Relaxed crystal structures

Zn3BeO4 (Pmn21), relaxed in r2SCAN+rVV10:
{"group": "Pmn2_1", "cell": {"a": 6.154, "b": 5.342, "c": 5.007}, "sites": [["Zn", "4b", 0.2475, 0.3282, 0.99], ["Zn", "2a", 0.5, 0.8461, 0.9877], ["Be", "2a", 0, 0.8273, -0.009], ["O", "4b", 0.2231, 0.6815, 0.8829], ["O", "2a", 0, 0.1197, 0.8808], ["O", "2a", 0.5, 0.1771, 0.8184]]}

Zn3BeO4 (P-43m), relaxed in r2SCAN+rVV10:
{"group": "P-43m", "cell": {"a": 4.351}, "sites": [["Zn", "3c", 0, 0.5, 0.5], ["Be", "1a", 0, 0, 0], ["O", "4e", 0.2224, 0.2224, 0.2224]]}

MgZn3O4 (Pmn21), relaxed in r2SCAN+rVV10:
{"group": "Pmn2_1", "cell": {"a": 6.474, "b": 5.608, "c": 5.174}, "sites": [["Zn", "4b", 0.2501, 0.3342, 0], ["Zn", "2a", 0.5, 0.8307, 0.0004], ["Mg", "2a", 0, 0.8341, 0.0004], ["O", "4b", 0.2481, 0.6678, 0.8828], ["O", "2a", 0, 0.1654, 0.8831], ["O", "2a", 0.5, 0.1658, 0.8802]]}

BaZn3O4 (P3121), relaxed in r2SCAN+rVV10:
{"group": "P3_121", "cell": {"a": 5.406, "c": 13.054}, "sites": [["Ba", "3a", 0.3786, 0, "1/3"], ["Zn", "3b", 0.3062, 0, "5/6"], ["Zn", "6c", 0.4049, 0.0376, 0.5809], ["O", "6c", 0.509, 0.4291, 0.6173], ["O", "6c", 0.7429, 0.0832, 0.4931]]}

MgZn3O4 (I-42m), relaxed in r2SCAN+rVV10:
{"group": "I-42m", "cell": {"a": 4.545, "c": 9.089}, "sites": [["Mg", "2a", 0, 0, 0], ["Zn", "2b", 0, 0, 0.5], ["Zn", "4d", 0, 0.5, 0.25], ["O", "8i", 0.2484, 0.2484, 0.1242]]}

MgZn3O4 (R3m), relaxed in r2SCAN+rVV10:
{"group": "R3m", "cell": {"a": 3.217, "c": 31.415}, "sites": [["Mg", "3a", 0, 0, 0], ["Zn", "3a", 0, 0, 0.2511], ["Zn", "3a", 0, 0, 0.5006], ["Zn", "3a", 0, 0, 0.7506], ["O", "3a", 0, 0, 0.0625], ["O", "3a", 0, 0, 0.3138], ["O", "3a", 0, 0, 0.5633], ["O", "3a", 0, 0, 0.8132]]}

MgZn3O4 (Pmc21), relaxed in r2SCAN+rVV10:
{"group": "Pmc2_1", "cell": {"a": 3.242, "b": 22.418, "c": 5.17}, "sites": [["Mg", "2a", 0, 0.0835, 0.002], ["Mg", "2b", 0.5, 0.958, 0.0042], ["Zn", "2a", 0, 0.3335, -0.003], ["Zn", "2a", 0, 0.5834, -0.0031], ["Zn", "2a", 0, 0.8336, -0.0009], ["Zn", "2b", 0.5, 0.2087, -0.0034], ["Zn", "2b", 0.5, 0.4584, -0.0031], ["Zn", "2b", 0.5, 0.7084, -0.0032], ["O", "2a", 0, 0.0825, 0.384], ["O", "2b", 0.5, 0.9584, 0.3869], ["O", "2a", 0, 0.3332, 0.3792], ["O", "2a", 0, 0.5832, 0.3791], ["O", "2a", 0, 0.8337, 0.3826], ["O", "2b", 0.5, 0.2081, 0.3803], ["O", "2b", 0.5, 0.4582, 0.3791], ["O", "2b", 0.5, 0.7081, 0.3792]]}
